Relaxed structures from a DFT study of Te on Si's site at the 90° Shockley partial in Si (Fd-3m)

They can include metastable forms and reference structures, such as a clean host or a free molecule. Learned potentials proposed many of the starting structures, and made any amorphous part.

The defect in the dipole's cell (Si575Te), relaxed in r2SCAN:
576
Lattice="18.8602 -18.9094 0.0129 21.0645 18.9094 -0.0214 0 0 15.3992" pbc="T T T"
Si 19.64 -16.151 0.018
Si 21.829 -15.351 0.019
Si 15.069 -12.996 0.015
Si 21.736 -12.994 0.014
Si 17.29 -12.206 0.017
Si 23.921 -12.166 0.013
Si 10.553 -9.856 0.017
Si 17.255 -9.843 0.013
Si 23.891 -9.825 0.01
Si 19.479 -9.06 0.012
Si 19.508 -6.703 0.01
Si 26.111 -6.705 0.012
Si 8.261 -5.881 0.01
Si 15.069 -5.898 0.005
Si 21.73 -5.912 0.011
Si 28.32 -5.935 0.039
Si 21.827 -3.558 0.011
Si 15.17 -3.533 0.004
Si 3.679 -2.758 0.02
Si 17.44 -2.76 0.003
Si 24.053 -2.747 0.013
Si 17.748 -0.413 0.012
Si 1.081 0.395 0.029
Si 20.276 2.743 0.005
Si 34.014 2.711 0.015
Si 7.343 2.788 0.002
Si 13.754 2.89 0.017
Si 22.524 3.543 0.003
Si 36.225 3.549 0.005
Si 15.965 3.599 0.007
Si 29.371 5.846 0.023
Si 16.024 5.935 0.01
Si 22.629 5.902 0.003
Si 18.235 6.705 0.003
Si 24.87 6.684 0.006
Si 31.614 6.655 0
Si 11.649 9.048 0.003
Si 24.898 9.05 0.003
Si 18.253 9.052 0.006
Si 13.852 9.818 0.027
Si 20.46 9.846 -0.001
Si 27.132 9.834 0.014
Si 20.423 12.202 -0.003
Si 27.105 12.208 0.001
Si 16.022 12.937 -0.009
Si 22.631 12.995 -0.005
Si 22.534 15.353 -0.007
Si 18.103 16.135 -0.011
Si 28.396 -3.591 0.089
Si 3.347 -0.399 0.081
Si 7.632 0.426 0.072
Si 29.338 3.453 0.051
Si 13.829 12.152 0.066
Si 30.597 -2.835 0.178
Si 13.357 0.608 0.262
Si 31.134 -0.591 0.672
Si 11.142 0.613 1.254
Si 33.34 -0.601 1.665
Si 11.722 -3.425 1.805
Si 10.585 2.864 1.76
Si 16.323 -16.146 1.942
Si 18.524 -15.347 1.944
Si 18.421 -12.991 1.939
Si 25.024 -12.963 1.923
Si 13.897 -12.252 1.939
Si 20.628 -12.202 1.937
Si 13.892 -9.86 1.93
Si 20.59 -9.848 1.933
Si 27.183 -9.824 1.91
Si 16.13 -9.064 1.939
Si 29.401 -9.1 1.929
Si 9.433 -9.036 1.943
Si 22.797 -9.047 1.935
Si 29.397 -6.779 1.943
Si 16.163 -6.689 1.941
Si 22.82 -6.699 1.933
Si 9.437 -6.634 1.93
Si 18.407 -5.911 1.936
Si 25.032 -5.909 1.932
Si 11.687 -5.823 1.869
Si 25.122 -3.559 1.928
Si 4.833 -3.534 1.949
Si 18.512 -3.549 1.94
Si 33.745 -2.892 1.931
Si 20.757 -2.754 1.933
Si 14.058 -2.704 1.907
Si 21.052 -0.404 1.911
Si 27.607 -0.412 1.889
Si 23.319 0.393 1.863
Si 37.709 0.403 1.915
Si 16.98 2.75 1.937
Si 23.633 2.741 1.918
Si 4.076 2.758 1.934
Si 32.733 3.394 1.931
Si 19.208 3.54 1.932
Si 25.92 3.505 1.919
Si 6.228 3.604 1.905
Si 12.721 3.723 1.923
Si 32.723 5.809 1.922
Si 19.308 5.896 1.929
Si 25.995 5.878 1.922
Si 12.742 6.03 1.934
Si 14.957 6.733 1.936
Si 21.531 6.695 1.928
Si 8.342 6.763 1.863
Si 28.27 9.036 1.938
Si 14.958 9.062 1.949
Si 21.561 9.055 1.927
Si 17.157 9.843 1.931
Si 23.784 9.848 1.926
Si 17.118 12.187 1.93
Si 23.756 12.212 1.924
Si 19.309 12.987 1.923
Si 25.98 13.01 1.927
Si 19.209 15.337 1.916
Si 21.394 16.142 1.916
Si 21.08 18.501 1.926
Si 31.588 -6.009 2.023
Si 27.33 -2.767 1.975
Si 7.058 -2.706 1.956
Si 14.539 -0.378 2.008
Si 4.479 0.412 2.001
Si 16.757 0.395 1.96
Si 30.387 2.661 2.034
Si 28.254 6.639 1.961
Si 31.572 -3.684 2.104
Si 6.793 -0.34 2.107
Si 29.801 0.358 2.327
Si 11.241 -0.344 3.462
Si 34.253 0.342 3.681
Si 9.473 3.68 3.695
Si 26.083 -9.071 3.839
Si 12.776 -9.029 3.847
Si 12.793 -6.631 3.824
Si 24.057 -2.757 3.847
Si 10.662 -2.649 3.753
Si 24.293 -0.404 3.824
Si 36.564 -0.416 3.785
Si 1.102 0.403 3.846
Si 26.504 0.387 3.779
Si 33.986 2.709 3.829
Si 13.697 2.776 3.828
Si 22.536 3.539 3.845
Si 36.21 3.533 3.836
Si 22.639 5.902 3.848
Si 9.452 6.004 3.764
Si 24.882 6.691 3.843
Si 24.915 9.066 3.845
Si 20.414 12.192 3.848
Si 27.149 12.256 3.847
Si 22.62 12.985 3.846
Si 22.517 15.341 3.841
Si 18.105 16.146 3.839
Si 19.647 -16.148 3.869
Si 21.833 -15.345 3.87
Si 15.063 -13.01 3.858
Si 21.732 -12.995 3.862
Si 17.286 -12.216 3.861
Si 23.925 -12.198 3.857
Si 10.549 -9.865 3.863
Si 17.258 -9.853 3.859
Si 23.884 -9.855 3.855
Si 19.481 -9.066 3.858
Si 19.511 -6.708 3.856
Si 26.082 -6.743 3.851
Si 28.294 -6.035 3.855
Si 15.052 -5.873 3.864
Si 21.732 -5.909 3.855
Si 8.324 -5.801 3.864
Si 28.322 -3.727 3.855
Si 21.836 -3.557 3.851
Si 34.814 -3.612 3.881
Si 15.125 -3.497 3.869
Si 8.313 -3.387 3.854
Si 3.654 -2.767 3.864
Si 17.416 -2.747 3.865
Si 3.334 -0.407 3.87
Si 17.733 -0.4 3.921
Si 13.44 0.419 3.901
Si 20.003 0.391 3.872
Si 20.286 2.743 3.854
Si 26.994 2.711 3.877
Si 7.298 2.89 3.856
Si 15.914 3.547 3.857
Si 29.362 5.834 3.916
Si 16.002 5.9 3.859
Si 31.61 6.643 3.855
Si 18.218 6.682 3.853
Si 11.645 6.768 3.852
Si 18.243 9.033 3.851
Si 11.639 9.089 3.859
Si 13.856 9.815 3.879
Si 20.45 9.835 3.852
Si 27.154 9.865 3.855
Si 13.838 12.138 3.912
Si 16.017 12.955 3.863
Si 30.454 -2.86 4.029
Si 29.324 3.437 3.981
Si 7.707 0.6 4.123
Si 29.903 -0.606 4.53
Si 9.911 0.604 5.123
Si 27.692 -0.597 5.522
Si 10.451 2.848 5.627
Si 11.713 -3.434 5.739
Si 27.273 -2.879 5.736
Si 33.412 -0.426 5.714
Si 37.694 0.395 5.705
Si 8.356 6.744 5.713
Si 21.1 18.509 5.743
Si 16.298 -16.155 5.787
Si 18.507 -15.358 5.792
Si 18.41 -13.001 5.79
Si 25.022 -12.948 5.795
Si 13.939 -12.206 5.783
Si 20.619 -12.212 5.788
Si 20.58 -9.858 5.786
Si 13.912 -9.831 5.771
Si 27.19 -9.832 5.757
Si 16.146 -9.052 5.781
Si 22.787 -9.064 5.779
Si 29.395 -9.068 5.792
Si 9.432 -9.042 5.79
Si 16.176 -6.686 5.778
Si 22.803 -6.719 5.78
Si 29.392 -6.744 5.797
Si 9.436 -6.642 5.786
Si 31.595 -5.998 5.845
Si 18.417 -5.912 5.781
Si 25.01 -5.942 5.77
Si 11.683 -5.83 5.763
Si 4.818 -3.551 5.78
Si 18.522 -3.554 5.778
Si 25.071 -3.607 5.775
Si 20.764 -2.755 5.773
Si 33.699 -2.79 5.783
Si 7.028 -2.709 5.771
Si 14.02 -2.698 5.819
Si 21.069 -0.41 5.791
Si 4.319 0.406 5.822
Si 16.599 0.402 5.845
Si 23.302 0.405 5.773
Si 16.969 2.744 5.785
Si 4.08 2.77 5.782
Si 23.614 2.753 5.78
Si 19.204 3.533 5.777
Si 25.879 3.544 5.775
Si 32.857 3.513 5.786
Si 6.238 3.627 5.8
Si 12.666 3.576 5.753
Si 12.71 5.921 5.76
Si 19.306 5.893 5.777
Si 25.98 5.905 5.778
Si 32.784 5.887 5.775
Si 14.922 6.689 5.784
Si 21.533 6.686 5.774
Si 28.234 6.674 5.811
Si 14.94 9.03 5.798
Si 21.561 9.046 5.774
Si 28.263 9.057 5.787
Si 17.148 9.812 5.776
Si 23.785 9.836 5.773
Si 17.12 12.154 5.772
Si 23.752 12.2 5.768
Si 19.305 12.986 5.771
Si 25.973 12.995 5.77
Si 19.214 15.343 5.765
Si 21.402 16.146 5.767
Si 31.573 -3.674 5.898
Si 6.528 -0.375 5.883
Si 14.276 -0.338 5.947
Si 30.634 2.69 5.888
Si 31.229 0.382 6.17
Si 9.818 -0.374 7.309
Si 26.759 0.365 7.523
Si 10.411 -2.681 7.596
Si 24.452 -0.413 7.641
Si 34.514 0.376 7.602
Si 9.468 3.671 7.587
Si 9.444 5.994 7.639
Si 19.64 -16.152 7.718
Si 21.829 -15.351 7.718
Si 15.069 -12.996 7.714
Si 21.735 -12.995 7.713
Si 17.29 -12.206 7.716
Si 23.921 -12.167 7.711
Si 10.553 -9.856 7.717
Si 17.255 -9.843 7.712
Si 23.89 -9.826 7.706
Si 19.479 -9.061 7.711
Si 12.786 -9.048 7.698
Si 26.098 -9.045 7.681
Si 12.815 -6.665 7.675
Si 19.507 -6.703 7.712
Si 26.11 -6.706 7.691
Si 8.262 -5.88 7.71
Si 15.069 -5.898 7.705
Si 21.729 -5.913 7.705
Si 28.318 -5.932 7.711
Si 21.822 -3.558 7.702
Si 28.391 -3.589 7.659
Si 34.807 -3.636 7.678
Si 8.187 -3.508 7.698
Si 15.17 -3.534 7.705
Si 3.679 -2.758 7.72
Si 17.44 -2.76 7.705
Si 24.045 -2.745 7.681
Si 17.748 -0.413 7.713
Si 36.722 -0.411 7.663
Si 1.081 0.395 7.729
Si 19.985 0.394 7.694
Si 20.277 2.742 7.707
Si 27.038 2.724 7.659
Si 34.014 2.711 7.713
Si 7.343 2.788 7.7
Si 13.754 2.89 7.716
Si 22.524 3.543 7.706
Si 29.34 3.453 7.745
Si 36.224 3.549 7.704
Si 15.965 3.598 7.707
Si 29.372 5.846 7.723
Si 16.024 5.935 7.709
Si 22.629 5.902 7.704
Si 11.65 6.728 7.68
Si 18.235 6.705 7.703
Si 24.87 6.684 7.707
Si 31.615 6.656 7.699
Si 11.648 9.05 7.68
Si 24.899 9.049 7.704
Si 18.253 9.052 7.704
Si 13.852 9.818 7.724
Si 20.46 9.846 7.699
Si 27.133 9.834 7.714
Si 20.423 12.202 7.696
Si 27.106 12.208 7.701
Si 16.022 12.938 7.689
Si 22.631 12.995 7.695
Si 22.535 15.353 7.693
Si 18.103 16.134 7.689
Si 3.348 -0.399 7.78
Si 7.633 0.426 7.771
Si 13.828 12.153 7.751
Si 30.589 -2.833 7.851
Si 13.357 0.608 7.962
Si 31.129 -0.59 8.358
Si 11.142 0.614 8.954
Si 27.197 -2.65 9.385
Si 33.333 -0.598 9.361
Si 11.722 -3.424 9.505
Si 10.585 2.865 9.459
Si 16.322 -16.147 9.641
Si 18.524 -15.348 9.644
Si 18.419 -12.993 9.638
Si 25.022 -12.964 9.621
Si 13.899 -12.249 9.638
Si 20.626 -12.204 9.636
Si 13.893 -9.859 9.63
Si 20.587 -9.85 9.633
Si 27.18 -9.826 9.601
Si 16.13 -9.064 9.639
Si 22.795 -9.053 9.631
Si 29.405 -9.122 9.619
Si 9.434 -9.035 9.643
Si 29.417 -6.8 9.591
Si 16.164 -6.689 9.641
Si 22.814 -6.704 9.631
Si 9.438 -6.633 9.63
Si 18.407 -5.912 9.637
Si 25.029 -5.92 9.614
Si 11.688 -5.822 9.569
Si 18.515 -3.551 9.641
Si 25.066 -3.57 9.613
Si 4.834 -3.534 9.648
Si 33.753 -2.888 9.623
Si 20.76 -2.755 9.63
Si 14.059 -2.703 9.608
Si 21.054 -0.406 9.613
Si 27.598 -0.345 9.58
Si 23.316 0.397 9.557
Si 37.708 0.403 9.613
Si 16.981 2.75 9.637
Si 23.638 2.741 9.619
Si 4.076 2.758 9.633
Si 32.738 3.401 9.63
Si 19.208 3.54 9.634
Si 25.925 3.503 9.613
Si 6.228 3.603 9.604
Si 12.72 3.724 9.621
Si 32.726 5.814 9.621
Si 19.308 5.896 9.629
Si 26 5.877 9.621
Si 12.741 6.032 9.629
Si 14.957 6.732 9.634
Si 21.532 6.695 9.628
Si 8.342 6.76 9.56
Si 28.271 9.037 9.638
Si 14.959 9.06 9.644
Si 21.561 9.055 9.627
Si 17.157 9.843 9.629
Si 23.785 9.848 9.626
Si 17.119 12.186 9.626
Si 23.757 12.212 9.623
Si 19.311 12.987 9.622
Si 25.981 13.01 9.626
Si 19.209 15.337 9.614
Si 21.395 16.142 9.616
Si 21.08 18.501 9.625
Si 31.6 -6.02 9.722
Si 7.058 -2.706 9.656
Si 14.539 -0.377 9.709
Si 4.48 0.412 9.7
Si 16.757 0.396 9.661
Si 30.393 2.675 9.732
Si 28.257 6.642 9.66
Si 31.581 -3.695 9.759
Si 6.793 -0.34 9.806
Si 29.805 0.375 10.015
Si 11.241 -0.343 11.162
Si 34.251 0.342 11.377
Si 9.473 3.68 11.394
Si 26.077 -9.097 11.539
Si 12.778 -9.027 11.546
Si 12.794 -6.63 11.524
Te 28.277 -3.732 11.544
Si 24.05 -2.748 11.547
Si 10.662 -2.648 11.453
Si 24.284 -0.401 11.521
Si 36.564 -0.416 11.483
Si 1.102 0.402 11.546
Si 26.486 0.404 11.483
Si 33.985 2.71 11.528
Si 13.696 2.778 11.527
Si 22.538 3.539 11.544
Si 36.21 3.533 11.536
Si 22.641 5.902 11.547
Si 9.452 6.004 11.464
Si 24.885 6.689 11.543
Si 24.916 9.063 11.545
Si 20.415 12.192 11.548
Si 27.149 12.256 11.547
Si 22.621 12.985 11.546
Si 22.518 15.341 11.54
Si 18.105 16.146 11.538
Si 19.645 -16.149 11.569
Si 21.832 -15.347 11.57
Si 15.062 -13.011 11.558
Si 21.729 -12.998 11.562
Si 17.286 -12.217 11.561
Si 23.922 -12.206 11.557
Si 10.552 -9.862 11.563
Si 17.257 -9.854 11.559
Si 23.872 -9.865 11.555
Si 19.48 -9.068 11.558
Si 26.032 -6.767 11.55
Si 19.51 -6.711 11.556
Si 28.301 -6.304 11.563
Si 15.053 -5.872 11.563
Si 21.733 -5.913 11.555
Si 8.325 -5.801 11.564
Si 21.835 -3.562 11.551
Si 34.812 -3.613 11.578
Si 15.128 -3.497 11.569
Si 8.313 -3.387 11.554
Si 3.654 -2.767 11.564
Si 17.419 -2.748 11.566
Si 3.334 -0.407 11.57
Si 17.734 -0.4 11.621
Si 13.439 0.421 11.6
Si 20.003 0.391 11.572
Si 20.289 2.742 11.554
Si 27.002 2.72 11.576
Si 7.298 2.89 11.556
Si 15.914 3.548 11.557
Si 29.367 5.841 11.615
Si 16.002 5.9 11.558
Si 31.614 6.648 11.554
Si 18.217 6.683 11.552
Si 11.646 6.765 11.551
Si 18.243 9.033 11.55
Si 11.642 9.086 11.558
Si 13.86 9.807 11.578
Si 20.45 9.836 11.551
Si 27.154 9.865 11.555
Si 13.848 12.13 11.609
Si 16.024 12.954 11.562
Si 30.646 -2.758 11.74
Si 29.329 3.445 11.679
Si 7.707 0.6 11.823
Si 29.902 -0.555 12.232
Si 9.912 0.605 12.822
Si 27.695 -0.54 13.229
Si 10.451 2.849 13.327
Si 11.713 -3.434 13.438
Si 33.416 -0.424 13.413
Si 37.694 0.395 13.404
Si 8.356 6.74 13.415
Si 21.1 18.509 13.442
Si 16.298 -16.155 13.486
Si 18.507 -15.359 13.492
Si 18.41 -13.001 13.49
Si 25.021 -12.95 13.497
Si 13.94 -12.206 13.483
Si 20.619 -12.212 13.489
Si 20.579 -9.858 13.486
Si 13.912 -9.831 13.47
Si 27.187 -9.836 13.465
Si 16.146 -9.053 13.481
Si 22.788 -9.066 13.482
Si 29.401 -9.095 13.502
Si 9.433 -9.04 13.489
Si 16.175 -6.687 13.477
Si 22.8 -6.719 13.482
Si 9.437 -6.642 13.485
Si 31.611 -6.012 13.544
Si 18.417 -5.914 13.48
Si 25.014 -5.947 13.488
Si 11.683 -5.83 13.462
Si 4.818 -3.551 13.48
Si 18.527 -3.557 13.478
Si 25.034 -3.611 13.483
Si 20.771 -2.757 13.477
Si 33.709 -2.788 13.486
Si 7.028 -2.709 13.47
Si 14.02 -2.698 13.517
Si 21.07 -0.411 13.489
Si 4.319 0.406 13.521
Si 16.599 0.403 13.544
Si 23.301 0.406 13.474
Si 16.969 2.744 13.484
Si 4.08 2.77 13.482
Si 23.618 2.752 13.478
Si 19.204 3.534 13.475
Si 25.883 3.542 13.479
Si 32.858 3.515 13.486
Si 6.238 3.625 13.5
Si 12.666 3.577 13.454
Si 12.709 5.923 13.462
Si 19.306 5.893 13.476
Si 25.984 5.904 13.479
Si 32.784 5.888 13.475
Si 14.922 6.689 13.484
Si 21.533 6.686 13.473
Si 28.237 6.677 13.51
Si 14.942 9.029 13.501
Si 21.561 9.047 13.473
Si 28.264 9.058 13.487
Si 17.149 9.812 13.476
Si 23.785 9.836 13.471
Si 17.122 12.154 13.474
Si 23.752 12.2 13.468
Si 19.306 12.986 13.471
Si 25.973 12.995 13.47
Si 19.212 15.343 13.465
Si 21.401 16.146 13.466
Si 29.415 -6.772 13.551
Si 31.587 -3.691 13.641
Si 6.528 -0.375 13.583
Si 14.276 -0.338 13.646
Si 30.632 2.697 13.59
Si 27.181 -2.762 13.692
Si 31.239 0.391 13.888
Si 9.818 -0.374 15.009
Si 10.411 -2.681 15.295
Si 24.451 -0.415 15.337
Si 26.761 0.365 15.254
Si 34.517 0.375 15.304
Si 9.469 3.671 15.287
Si 9.443 5.993 15.343
Si 12.786 -9.048 15.397
Si 26.099 -9.045 15.389
Si 12.815 -6.665 15.374
Si 34.807 -3.637 15.391
Si 8.187 -3.508 15.398
Si 36.724 -0.41 15.363
Si 19.985 0.394 15.392
Si 27.036 2.723 15.37
Si 11.651 6.727 15.385
